Relaxed structures from a DFT study of Si at the (11-21)[1-100] symmetric tilt grain boundary in hcp Ru

They can include metastable forms and reference structures, such as a clean host or a free molecule. Learned potentials proposed many of the starting structures, and made any amorphous part.

A periodic cell (Ru159Si), relaxed in r2SCAN with the first 28 atoms held:
160
Lattice="9.3673 0 0 -4.6836 8.9433 0 0 0 25.8807" pbc="T T T"
Ru 2.342 2.517 0
Ru 7.025 2.517 0
Ru 0 6.989 0
Ru 4.684 6.989 0
Ru 1.033 0.376 0.723
Ru 5.717 0.376 0.723
Ru -1.309 4.848 0.723
Ru 3.375 4.848 0.723
Ru 0.158 2.822 1.337
Ru 4.842 2.822 1.337
Ru -2.184 7.294 1.337
Ru 2.5 7.294 1.337
Ru 3.35 0.806 1.944
Ru 8.034 0.806 1.944
Ru 1.008 5.278 1.944
Ru 5.692 5.278 1.944
Ru 1.333 0.806 23.937
Ru 6.017 0.806 23.937
Ru -1.008 5.278 23.937
Ru 3.675 5.278 23.937
Ru -0.158 2.822 24.543
Ru 4.526 2.822 24.543
Ru -2.5 7.294 24.543
Ru 2.184 7.294 24.543
Ru 3.65 0.376 25.157
Ru 8.334 0.376 25.157
Ru 1.309 4.848 25.157
Ru 5.992 4.848 25.157
Ru 2.496 3.23 2.605
Ru 7.181 3.229 2.606
Ru 0.155 7.702 2.607
Ru 4.839 7.701 2.607
Ru 0.97 1.206 3.248
Ru -1.371 5.675 3.248
Ru 3.312 5.677 3.248
Ru 5.652 1.206 3.251
Ru 0.189 3.661 3.887
Ru 4.872 3.66 3.888
Ru -2.154 8.134 3.884
Ru 2.53 8.133 3.885
Ru 3.311 1.633 4.537
Ru 0.966 6.102 4.542
Ru 5.65 6.102 4.54
Ru 7.989 1.634 4.552
Ru 2.526 4.077 5.188
Ru 7.207 4.076 5.192
Ru 0.183 8.539 5.194
Ru 4.867 8.549 5.189
Ru 0.97 2.048 5.834
Ru 5.65 2.047 5.835
Ru -1.372 6.52 5.831
Ru 3.31 6.513 5.832
Ru 2.522 0.014 6.469
Ru 7.204 0.011 6.466
Ru 0.183 4.485 6.468
Ru 4.863 4.486 6.469
Ru 3.306 2.447 7.122
Ru 8.007 2.448 7.107
Ru 0.968 6.927 7.107
Ru 5.649 6.931 7.104
Ru 0.187 0.411 7.752
Ru 4.863 0.419 7.752
Ru -2.156 4.904 7.76
Ru 2.525 4.894 7.75
Ru 0.957 2.863 8.392
Ru 5.638 2.864 8.408
Ru -1.381 7.319 8.411
Ru 3.31 7.333 8.398
Ru 2.53 0.836 9.052
Ru 7.211 0.82 9.056
Ru 0.173 5.315 9.059
Ru 4.875 5.318 9.052
Si -1.371 3.315 9.657
Ru 3.325 3.296 9.691
Ru -3.713 7.77 9.693
Ru 0.974 7.767 9.693
Ru 0.131 1.274 10.334
Ru 4.829 1.257 10.338
Ru -2.185 5.744 10.329
Ru 2.496 5.742 10.328
Ru 1.033 3.701 11.017
Ru 5.68 3.678 10.976
Ru -1.335 8.164 10.998
Ru 3.342 8.179 10.99
Ru 7.186 1.714 11.549
Ru 2.5 1.667 11.589
Ru 4.839 6.144 11.592
Ru 0.175 6.174 11.592
Ru -1.238 4.116 12.232
Ru 3.372 4.112 12.197
Ru -3.644 8.588 12.217
Ru 1.073 8.61 12.243
Ru -0.033 1.935 12.969
Ru 4.615 1.96 12.978
Ru -2.373 6.42 12.951
Ru 2.329 6.423 12.952
Ru 6.018 4.059 13.647
Ru 1.305 4.074 13.658
Ru -1.029 8.539 13.662
Ru 3.66 8.534 13.671
Ru 6.858 1.601 14.242
Ru 2.194 1.626 14.257
Ru -0.164 6.091 14.268
Ru 4.537 6.084 14.262
Ru -1.022 3.638 14.874
Ru 3.682 3.644 14.894
Ru -3.35 8.115 14.879
Ru 1.327 8.11 14.884
Ru -0.169 1.222 15.548
Ru 4.516 1.22 15.549
Ru -2.501 5.691 15.542
Ru 2.181 5.691 15.543
Ru 1.377 3.246 16.181
Ru 6.057 3.239 16.17
Ru -0.973 7.716 16.189
Ru 3.714 7.715 16.186
Ru 2.15 0.795 16.824
Ru 6.837 0.795 16.822
Ru -0.189 5.264 16.822
Ru 4.496 5.27 16.829
Ru -0.969 2.828 17.478
Ru 3.715 2.829 17.476
Ru -3.31 7.3 17.477
Ru 1.373 7.3 17.479
Ru -0.185 0.387 18.128
Ru 4.498 0.387 18.129
Ru -2.527 4.858 18.125
Ru 2.157 4.86 18.127
Ru 1.371 2.422 18.769
Ru 6.056 2.422 18.769
Ru -0.97 6.892 18.771
Ru 3.712 6.894 18.772
Ru -0.183 4.455 19.408
Ru 4.501 4.455 19.407
Ru -2.524 8.928 19.407
Ru 2.159 8.929 19.407
Ru -0.971 2.021 20.045
Ru 3.713 2.022 20.046
Ru -3.313 6.494 20.045
Ru 1.371 6.493 20.045
Ru 2.156 4.053 20.69
Ru 6.84 4.054 20.689
Ru -0.186 8.525 20.69
Ru 4.498 8.525 20.691
Ru 1.375 1.614 21.341
Ru 6.058 1.614 21.339
Ru -0.967 6.085 21.34
Ru 3.717 6.084 21.34
Ru -0.189 3.645 21.993
Ru 4.495 3.646 21.993
Ru -2.53 8.117 21.994
Ru 2.153 8.117 21.993
Ru 3.711 1.195 22.631
Ru 8.395 1.195 22.632
Ru 1.369 5.666 22.632
Ru 6.053 5.666 22.631
Ru 2.186 3.223 23.272
Ru 6.869 3.223 23.272
Ru -0.157 7.695 23.272
Ru 4.527 7.694 23.272

A periodic cell (Ru160Si), relaxed in r2SCAN with the first 28 atoms held:
161
Lattice="9.3673 0 0 -4.6836 8.9433 0 0 0 25.8807" pbc="T T T"
Ru 2.342 2.517 0
Ru 7.025 2.517 0
Ru 0 6.989 0
Ru 4.684 6.989 0
Ru 1.033 0.376 0.723
Ru 5.717 0.376 0.723
Ru -1.309 4.848 0.723
Ru 3.375 4.848 0.723
Ru 0.158 2.822 1.337
Ru 4.842 2.822 1.337
Ru -2.184 7.294 1.337
Ru 2.5 7.294 1.337
Ru 3.35 0.806 1.944
Ru 8.034 0.806 1.944
Ru 1.008 5.278 1.944
Ru 5.692 5.278 1.944
Ru 1.333 0.806 23.937
Ru 6.017 0.806 23.937
Ru -1.008 5.278 23.937
Ru 3.675 5.278 23.937
Ru -0.158 2.822 24.543
Ru 4.526 2.822 24.543
Ru -2.5 7.294 24.543
Ru 2.184 7.294 24.543
Ru 3.65 0.376 25.157
Ru 8.334 0.376 25.157
Ru 1.309 4.848 25.157
Ru 5.992 4.848 25.157
Ru 2.503 3.233 2.597
Ru 7.187 3.232 2.598
Ru 0.161 7.704 2.597
Ru 4.845 7.704 2.598
Ru 0.98 1.207 3.236
Ru 5.664 1.206 3.235
Ru -1.362 5.677 3.236
Ru 3.321 5.678 3.235
Ru 0.198 3.662 3.871
Ru 4.881 3.663 3.872
Ru -2.144 8.133 3.87
Ru 2.54 8.134 3.873
Ru 3.321 1.633 4.516
Ru 8.005 1.633 4.519
Ru 0.98 6.105 4.521
Ru 5.664 6.105 4.521
Ru 2.542 4.078 5.167
Ru 7.225 4.077 5.167
Ru 0.201 8.547 5.169
Ru 4.884 8.55 5.168
Ru 0.99 2.048 5.808
Ru 5.673 2.05 5.808
Ru -1.355 6.517 5.807
Ru 3.331 6.521 5.809
Ru 2.546 0.014 6.435
Ru 7.229 0.02 6.441
Ru 0.202 4.488 6.449
Ru 4.888 4.492 6.445
Ru 3.339 2.458 7.07
Ru 8.018 2.459 7.075
Ru 0.994 6.924 7.082
Ru 5.677 6.931 7.084
Ru 0.208 0.433 7.726
Ru 4.897 0.427 7.716
Ru -2.13 4.892 7.723
Ru 2.551 4.899 7.711
Ru 0.993 2.869 8.365
Ru 5.676 2.874 8.372
Ru -1.344 7.336 8.356
Ru 3.335 7.35 8.363
Ru 2.569 0.837 8.976
Ru 7.246 0.85 9.011
Ru 0.218 5.316 9.03
Ru 4.901 5.324 9.023
Ru 3.348 3.304 9.634
Ru -1.322 3.286 9.656
Ru -3.667 7.783 9.655
Ru 1.004 7.772 9.666
Ru 0.188 1.273 10.311
Ru 4.87 1.257 10.286
Ru -2.147 5.731 10.28
Ru 2.535 5.758 10.269
Ru 5.697 3.681 10.947
Ru -1.303 8.123 10.931
Ru 3.372 8.188 10.935
Ru 1.03 3.706 10.953
Ru 2.584 1.542 11.447
Ru 7.213 1.682 11.575
Ru 0.168 6.135 11.586
Ru 4.879 6.242 11.551
Ru 3.537 4.258 12.15
Ru -1.314 4.093 12.176
Ru 1.068 8.612 12.202
Ru -3.602 8.591 12.264
Ru 2.48 6.545 12.808
Ru 4.725 1.972 12.912
Ru -2.315 6.404 12.883
Ru -0.025 2.005 13.001
Si 2.229 2.86 13.23
Ru 0.92 4.557 13.451
Ru 6 4.075 13.647
Ru -1.027 8.475 13.562
Ru 3.649 8.594 13.68
Ru 6.851 1.632 14.303
Ru 4.451 6.015 14.254
Ru 2.212 1.191 14.523
Ru -0.337 6.266 14.453
Ru -1.016 3.637 14.926
Ru -3.448 7.944 14.946
Ru 1.351 8.11 14.894
Ru 3.717 3.631 14.956
Ru -0.169 1.207 15.606
Ru 4.552 1.198 15.578
Ru -2.535 5.666 15.623
Ru 2.138 5.692 15.552
Ru 1.347 3.247 16.183
Ru 6.014 3.242 16.208
Ru 3.67 7.702 16.203
Ru -1.039 7.753 16.307
Ru 6.822 0.784 16.854
Ru -0.219 5.263 16.861
Ru 4.454 5.271 16.861
Ru 2.088 0.788 16.952
Ru -0.984 2.833 17.496
Ru 3.695 2.825 17.495
Ru -3.35 7.279 17.537
Ru 1.346 7.3 17.498
Ru 2.124 4.862 18.132
Ru 4.492 0.395 18.175
Ru 9.161 0.385 18.165
Ru 6.814 4.85 18.151
Ru 1.349 2.435 18.792
Ru 6.042 2.423 18.796
Ru -0.992 6.901 18.806
Ru 3.679 6.883 18.795
Ru 4.478 4.449 19.425
Ru -0.208 4.457 19.434
Ru 2.137 8.929 19.437
Ru -2.547 8.925 19.462
Ru -0.989 2.02 20.068
Ru 3.697 2.021 20.078
Ru -3.332 6.484 20.078
Ru 1.35 6.489 20.065
Ru 6.824 4.05 20.715
Ru 2.141 4.053 20.709
Ru -0.198 8.524 20.719
Ru 4.483 8.52 20.714
Ru 1.36 1.617 21.362
Ru 6.045 1.612 21.359
Ru -0.982 6.082 21.365
Ru 3.702 6.082 21.357
Ru -0.198 3.644 22.003
Ru 4.487 3.646 22.007
Ru -2.54 8.115 22.013
Ru 2.143 8.114 22.005
Ru 3.703 1.196 22.643
Ru 8.385 1.195 22.643
Ru 1.36 5.666 22.642
Ru 6.043 5.665 22.646
Ru 2.181 3.225 23.281
Ru 6.864 3.223 23.283
Ru -0.161 7.695 23.285
Ru 4.521 7.695 23.284

A slab (Ru159Si, net moment 3.6 μB), relaxed in r2SCAN with the first 28 atoms held:
160
Lattice="9.3673 0 0 -4.6836 8.9433 0 0 0 37.85" pbc="T T F"
Ru 1.324 0.808 16.659
Ru 6.008 0.808 16.659
Ru -1.018 5.279 16.659
Ru 3.666 5.279 16.659
Ru -0.171 2.824 17.26
Ru 4.512 2.824 17.26
Ru -2.513 7.295 17.26
Ru 2.17 7.295 17.26
Ru 3.639 0.375 17.881
Ru 8.323 0.375 17.881
Ru 1.298 4.847 17.881
Ru 5.981 4.847 17.881
Ru 2.342 2.521 18.608
Ru 7.025 2.521 18.608
Ru 0 6.993 18.608
Ru 4.683 6.993 18.608
Ru 1.017 0.392 19.326
Ru 5.701 0.392 19.326
Ru -1.324 4.863 19.326
Ru 3.359 4.863 19.326
Ru 0.151 2.844 19.934
Ru 4.834 2.844 19.934
Ru -2.191 7.316 19.934
Ru 2.492 7.316 19.934
Ru 3.34 0.829 20.549
Ru 8.024 0.829 20.549
Ru 0.998 5.301 20.549
Ru 5.682 5.301 20.549
Ru 6.056 4.051 6.48
Ru -0.984 8.509 6.497
Ru 3.73 8.541 6.489
Si 1.296 4.016 6.691
Ru 6.822 1.602 7.04
Ru 2.113 1.665 7.031
Ru -0.162 6.078 7.035
Ru 4.512 6.134 7.063
Ru -0.987 3.649 7.635
Ru 3.757 3.693 7.604
Ru 1.371 8.137 7.607
Ru -3.283 8.155 7.616
Ru 4.489 1.213 8.211
Ru -2.512 5.694 8.213
Ru 2.178 5.715 8.242
Ru -0.187 1.202 8.257
Ru 6.016 3.261 8.893
Ru -0.986 7.722 8.912
Ru 3.695 7.748 8.93
Ru 1.337 3.237 8.987
Ru 2.14 0.822 9.532
Ru 6.814 0.824 9.54
Ru -0.2 5.29 9.547
Ru 4.49 5.3 9.538
Ru -0.982 2.844 10.195
Ru 3.704 2.853 10.185
Ru -3.316 7.312 10.195
Ru 1.364 7.321 10.203
Ru -0.2 0.409 10.849
Ru 4.482 0.397 10.833
Ru -2.541 4.878 10.838
Ru 2.146 4.888 10.84
Ru 1.366 2.433 11.508
Ru 6.045 2.435 11.502
Ru -0.978 6.9 11.494
Ru 3.706 6.914 11.501
Ru 6.83 0.001 12.132
Ru -0.194 4.468 12.128
Ru 4.488 4.468 12.125
Ru -2.533 8.94 12.135
Ru -0.985 2.033 12.771
Ru 3.704 2.033 12.763
Ru -3.324 6.502 12.765
Ru 1.362 6.503 12.768
Ru 2.148 4.065 13.417
Ru 6.829 4.064 13.412
Ru -0.197 8.535 13.408
Ru 4.489 8.535 13.413
Ru 1.364 1.623 14.061
Ru 6.047 1.62 14.064
Ru -0.978 6.092 14.064
Ru 3.706 6.092 14.065
Ru -0.199 3.651 14.714
Ru 4.485 3.652 14.713
Ru -2.542 8.123 14.713
Ru 2.143 8.123 14.717
Ru 3.701 1.199 15.353
Ru 8.384 1.2 15.354
Ru 1.358 5.671 15.353
Ru 6.043 5.668 15.355
Ru 2.176 3.227 15.993
Ru 6.861 3.226 15.996
Ru -0.165 7.699 15.994
Ru 4.519 7.699 15.997
Ru 2.49 3.248 21.212
Ru 7.174 3.248 21.212
Ru 0.148 7.72 21.212
Ru 4.832 7.719 21.212
Ru 5.645 1.222 21.85
Ru -1.38 5.693 21.85
Ru 3.304 5.693 21.85
Ru 0.962 1.221 21.85
Ru 0.177 3.672 22.487
Ru 4.861 3.672 22.487
Ru -2.165 8.143 22.486
Ru 2.519 8.143 22.486
Ru 3.298 1.64 23.141
Ru 7.982 1.64 23.141
Ru 0.956 6.112 23.141
Ru 5.64 6.112 23.141
Ru 2.517 4.081 23.789
Ru 7.201 4.081 23.788
Ru 0.175 8.552 23.789
Ru 4.859 8.552 23.789
Ru 0.957 2.053 24.435
Ru 5.641 2.053 24.435
Ru -1.385 6.525 24.435
Ru 3.299 6.524 24.435
Ru 2.515 0.02 25.076
Ru 7.198 0.02 25.076
Ru 0.173 4.492 25.076
Ru 4.856 4.492 25.076
Ru 3.3 2.455 25.716
Ru 7.983 2.456 25.716
Ru 0.958 6.927 25.716
Ru 5.642 6.927 25.716
Ru 0.176 0.423 26.351
Ru 4.86 0.423 26.351
Ru -2.166 4.894 26.351
Ru 2.518 4.894 26.351
Ru 0.955 2.869 27.009
Ru 5.639 2.869 27.009
Ru -1.387 7.341 27.009
Ru 3.297 7.341 27.009
Ru 2.52 0.831 27.649
Ru 7.203 0.831 27.649
Ru 0.178 5.302 27.649
Ru 4.861 5.302 27.649
Ru -1.389 3.279 28.304
Ru 3.294 3.279 28.304
Ru -3.731 7.751 28.304
Ru 0.952 7.751 28.304
Ru 0.164 1.25 28.926
Ru 4.847 1.25 28.926
Ru -2.178 5.721 28.927
Ru 2.505 5.721 28.927
Ru 0.974 3.681 29.625
Ru 5.658 3.681 29.624
Ru -1.368 8.153 29.625
Ru 3.316 8.153 29.624
Ru 2.541 1.672 30.236
Ru 7.225 1.672 30.236
Ru 0.199 6.144 30.236
Ru 4.883 6.144 30.236
Ru -1.375 4.098 30.796
Ru 3.308 4.098 30.796
Ru -3.717 8.57 30.795
Ru 0.967 8.57 30.796
Ru 0.185 2.038 31.352
Ru 4.869 2.038 31.351
Ru -2.157 6.509 31.352
Ru 2.527 6.51 31.351

A slab (Ru160Si, net moment 3.5 μB), relaxed in r2SCAN with the first 28 atoms held:
161
Lattice="9.3673 0 0 -4.6836 8.9433 0 0 0 37.85" pbc="T T F"
Ru 1.324 0.808 16.659
Ru 6.008 0.808 16.659
Ru -1.018 5.279 16.659
Ru 3.666 5.279 16.659
Ru -0.171 2.824 17.26
Ru 4.512 2.824 17.26
Ru -2.513 7.295 17.26
Ru 2.17 7.295 17.26
Ru 3.639 0.375 17.881
Ru 8.323 0.375 17.881
Ru 1.298 4.847 17.881
Ru 5.981 4.847 17.881
Ru 2.342 2.521 18.608
Ru 7.025 2.521 18.608
Ru 0 6.993 18.608
Ru 4.683 6.993 18.608
Ru 1.017 0.392 19.326
Ru 5.701 0.392 19.326
Ru -1.324 4.863 19.326
Ru 3.359 4.863 19.326
Ru 0.151 2.844 19.934
Ru 4.834 2.844 19.934
Ru -2.191 7.316 19.934
Ru 2.492 7.316 19.934
Ru 3.34 0.829 20.549
Ru 8.024 0.829 20.549
Ru 0.998 5.301 20.549
Ru 5.682 5.301 20.549
Si -0.132 1.976 6.022
Ru 1.339 4.018 6.435
Ru 5.993 4.042 6.484
Ru -0.953 8.531 6.493
Ru 3.753 8.565 6.451
Ru 2.136 1.597 7.027
Ru 6.833 1.63 7.015
Ru 4.482 6.137 7.05
Ru -0.181 6.11 7.057
Ru -0.995 3.697 7.611
Ru 3.697 3.667 7.589
Ru -3.287 8.114 7.635
Ru 1.394 8.154 7.594
Ru 4.52 1.21 8.241
Ru -2.533 5.695 8.223
Ru 2.172 5.71 8.227
Ru -0.169 1.193 8.317
Ru 1.361 3.27 8.904
Ru 6.035 3.259 8.905
Ru -0.987 7.737 8.922
Ru 3.695 7.728 8.922
Ru 2.144 0.818 9.545
Ru 6.831 0.824 9.536
Ru 4.481 5.284 9.536
Ru -0.199 5.3 9.556
Ru -0.976 2.846 10.204
Ru 3.702 2.835 10.195
Ru -3.317 7.314 10.198
Ru 1.371 7.314 10.191
Ru 4.488 0.404 10.845
Ru -2.54 4.884 10.836
Ru 2.143 4.878 10.83
Ru -0.197 0.401 10.87
Ru 1.362 2.438 11.495
Ru 6.049 2.436 11.491
Ru -0.978 6.908 11.502
Ru 3.703 6.902 11.501
Ru -0.195 4.469 12.131
Ru 4.489 4.466 12.125
Ru -2.532 8.941 12.135
Ru 2.149 8.939 12.13
Ru -0.985 2.033 12.772
Ru 3.705 2.031 12.766
Ru -3.323 6.5 12.768
Ru 1.362 6.503 12.765
Ru 2.147 4.062 13.409
Ru 6.828 4.062 13.41
Ru -0.195 8.535 13.416
Ru 4.489 8.534 13.414
Ru 1.363 1.622 14.066
Ru 6.047 1.62 14.064
Ru -0.979 6.091 14.066
Ru 3.707 6.09 14.062
Ru 4.485 3.649 14.714
Ru -0.199 3.651 14.715
Ru -2.541 8.123 14.716
Ru 2.143 8.122 14.716
Ru 3.7 1.199 15.355
Ru 8.385 1.198 15.355
Ru 1.36 5.67 15.352
Ru 6.043 5.67 15.354
Ru 2.178 3.227 15.994
Ru 6.861 3.226 15.996
Ru -0.164 7.698 15.996
Ru 4.519 7.697 15.998
Ru 2.49 3.248 21.213
Ru 7.174 3.248 21.212
Ru 0.148 7.72 21.213
Ru 4.832 7.719 21.212
Ru 0.961 1.221 21.85
Ru 5.645 1.222 21.85
Ru -1.38 5.693 21.85
Ru 3.304 5.693 21.85
Ru 0.177 3.672 22.486
Ru 4.861 3.672 22.487
Ru -2.165 8.143 22.486
Ru 2.519 8.143 22.487
Ru 3.298 1.64 23.141
Ru 7.982 1.64 23.141
Ru 0.957 6.111 23.141
Ru 5.64 6.111 23.141
Ru 2.517 4.081 23.789
Ru 7.201 4.081 23.789
Ru 0.175 8.552 23.789
Ru 4.859 8.552 23.789
Ru 0.957 2.053 24.435
Ru 5.641 2.053 24.435
Ru -1.385 6.524 24.435
Ru 3.299 6.524 24.435
Ru 2.515 0.02 25.076
Ru 7.198 0.02 25.076
Ru 0.173 4.492 25.076
Ru 4.857 4.492 25.076
Ru 3.3 2.456 25.716
Ru 7.984 2.456 25.716
Ru 0.958 6.927 25.716
Ru 5.642 6.927 25.716
Ru 0.176 0.423 26.351
Ru 4.86 0.423 26.351
Ru -2.165 4.894 26.351
Ru 2.518 4.894 26.351
Ru 0.955 2.869 27.009
Ru 5.639 2.869 27.009
Ru -1.387 7.341 27.009
Ru 3.297 7.341 27.009
Ru 2.52 0.831 27.649
Ru 7.203 0.831 27.649
Ru 0.178 5.302 27.649
Ru 4.861 5.302 27.65
Ru -1.389 3.279 28.304
Ru 3.294 3.279 28.304
Ru -3.731 7.751 28.304
Ru 0.953 7.751 28.304
Ru 0.164 1.25 28.927
Ru 4.847 1.25 28.927
Ru -2.178 5.721 28.927
Ru 2.505 5.721 28.927
Ru 0.974 3.681 29.625
Ru 5.658 3.681 29.625
Ru -1.368 8.153 29.625
Ru 3.316 8.153 29.625
Ru 2.541 1.672 30.236
Ru 7.225 1.672 30.236
Ru 0.2 6.144 30.236
Ru 4.883 6.144 30.236
Ru -1.375 4.098 30.795
Ru 3.309 4.098 30.795
Ru -3.717 8.57 30.795
Ru 0.967 8.57 30.795
Ru 0.185 2.038 31.352
Ru 4.869 2.038 31.352
Ru -2.157 6.509 31.352
Ru 2.527 6.51 31.352

A slab (Ru159Si, net moment 3.6 μB), relaxed in r2SCAN with the first 28 atoms held:
160
Lattice="9.3673 0 0 -4.6836 8.9433 0 0 0 37.85" pbc="T T F"
Ru 1.324 0.808 16.659
Ru 6.008 0.808 16.659
Ru -1.018 5.279 16.659
Ru 3.666 5.279 16.659
Ru -0.171 2.824 17.26
Ru 4.512 2.824 17.26
Ru -2.513 7.295 17.26
Ru 2.17 7.295 17.26
Ru 3.639 0.375 17.881
Ru 8.323 0.375 17.881
Ru 1.298 4.847 17.881
Ru 5.981 4.847 17.881
Ru 2.342 2.521 18.608
Ru 7.025 2.521 18.608
Ru 0 6.993 18.608
Ru 4.683 6.993 18.608
Ru 1.017 0.392 19.326
Ru 5.701 0.392 19.326
Ru -1.324 4.863 19.326
Ru 3.359 4.863 19.326
Ru 0.151 2.844 19.934
Ru 4.834 2.844 19.934
Ru -2.191 7.316 19.934
Ru 2.492 7.316 19.934
Ru 3.34 0.829 20.549
Ru 8.024 0.829 20.549
Ru 0.998 5.301 20.549
Ru 5.682 5.301 20.549
Ru 6.046 4.055 6.49
Ru -0.978 8.499 6.493
Ru 3.72 8.525 6.487
Ru 6.835 1.614 7.039
Ru 2.166 1.625 7.079
Ru -0.169 6.079 7.121
Ru 4.485 6.11 7.074
Ru -3.297 8.141 7.617
Ru 1.385 8.141 7.606
Ru -1.001 3.682 7.681
Ru 3.754 3.689 7.665
Ru -0.188 1.234 8.224
Ru 4.508 1.204 8.226
Ru -2.537 5.704 8.237
Ru 2.149 5.691 8.218
Ru 1.335 3.264 8.902
Ru 6.028 3.265 8.89
Ru -0.981 7.705 8.913
Ru 3.686 7.735 8.925
Ru 2.139 0.822 9.533
Ru 6.816 0.815 9.542
Ru -0.198 5.277 9.574
Ru 4.491 5.294 9.563
Ru -0.98 2.839 10.203
Ru 3.708 2.841 10.193
Ru -3.317 7.317 10.205
Ru 1.367 7.307 10.192
Ru -0.196 0.406 10.845
Ru 4.489 0.395 10.838
Ru -2.543 4.881 10.843
Ru 2.149 4.878 10.833
Ru 1.365 2.441 11.472
Ru 6.045 2.435 11.502
Ru -0.982 6.904 11.504
Ru 3.705 6.905 11.501
Ru 2.147 0.002 12.133
Ru -0.195 4.465 12.137
Ru 4.489 4.463 12.135
Ru 2.147 8.938 12.128
Ru -0.983 2.028 12.768
Ru 3.706 2.029 12.765
Ru -3.324 6.504 12.77
Ru 1.362 6.501 12.766
Ru 2.143 4.059 13.408
Ru 6.831 4.063 13.413
Ru -0.195 8.532 13.411
Ru 4.489 8.537 13.411
Ru 1.363 1.622 14.062
Ru 6.047 1.618 14.062
Ru -0.977 6.092 14.068
Ru 3.705 6.091 14.067
Ru -0.2 3.648 14.714
Ru 4.484 3.651 14.716
Ru -2.541 8.123 14.716
Ru 2.143 8.123 14.717
Ru 3.701 1.198 15.352
Ru 8.384 1.198 15.354
Ru 1.359 5.669 15.355
Ru 6.042 5.669 15.355
Ru 2.177 3.227 15.994
Ru 6.861 3.226 15.995
Ru -0.165 7.698 15.996
Ru 4.518 7.699 15.996
Ru 2.49 3.247 21.213
Ru 7.174 3.247 21.213
Ru 0.148 7.72 21.212
Ru 4.832 7.719 21.211
Ru 0.962 1.22 21.848
Ru 5.645 1.221 21.85
Ru -1.38 5.693 21.85
Ru 3.304 5.694 21.851
Ru 0.178 3.672 22.487
Ru 4.86 3.673 22.486
Ru -2.165 8.143 22.487
Ru 2.52 8.144 22.489
Ru 3.299 1.64 23.141
Ru 7.983 1.64 23.141
Ru 0.957 6.112 23.142
Ru 5.64 6.111 23.142
Ru 2.516 4.083 23.788
Ru 7.2 4.082 23.79
Ru 0.175 8.552 23.789
Ru 4.86 8.552 23.792
Ru 0.959 2.052 24.434
Ru 5.642 2.054 24.431
Ru -1.386 6.524 24.437
Ru 3.3 6.524 24.438
Ru 2.515 0.018 25.075
Ru 7.199 0.02 25.078
Ru 0.169 4.494 25.07
Ru 4.859 4.491 25.076
Ru 3.303 2.457 25.712
Ru 7.985 2.455 25.717
Ru 0.957 6.929 25.715
Ru 5.641 6.926 25.722
Ru 4.861 0.425 26.349
Ru 0.175 0.419 26.35
Ru -2.163 4.896 26.36
Ru 2.517 4.899 26.357
Ru 0.956 2.864 26.98
Ru 5.64 2.866 27.005
Ru -1.387 7.347 27.013
Ru 3.296 7.341 27.019
Ru 0.178 5.309 27.646
Ru 2.52 0.832 27.652
Ru 7.209 0.833 27.658
Ru 4.856 5.297 27.655
Ru -1.383 3.287 28.314
Ru 3.298 3.28 28.305
Ru -3.732 7.746 28.313
Ru 0.955 7.762 28.294
Ru 0.164 1.247 28.927
Ru 4.85 1.256 28.927
Ru -2.18 5.721 28.944
Ru 2.514 5.731 28.944
Ru 0.985 3.655 29.532
Ru 5.673 3.671 29.607
Ru -1.379 8.157 29.624
Ru 3.325 8.171 29.621
Ru 2.55 1.632 30.214
Ru 0.159 6.157 30.236
Ru 7.23 1.671 30.254
Ru 4.85 6.129 30.259
Ru -1.381 4.091 30.833
Ru 3.289 4.057 30.822
Ru -3.732 8.597 30.799
Ru 0.972 8.571 30.792
Ru 0.224 2.084 31.399
Ru 4.885 2.051 31.356
Ru -2.219 6.505 31.365
Ru 2.493 6.479 31.415
Si 1.02 4.439 31.829
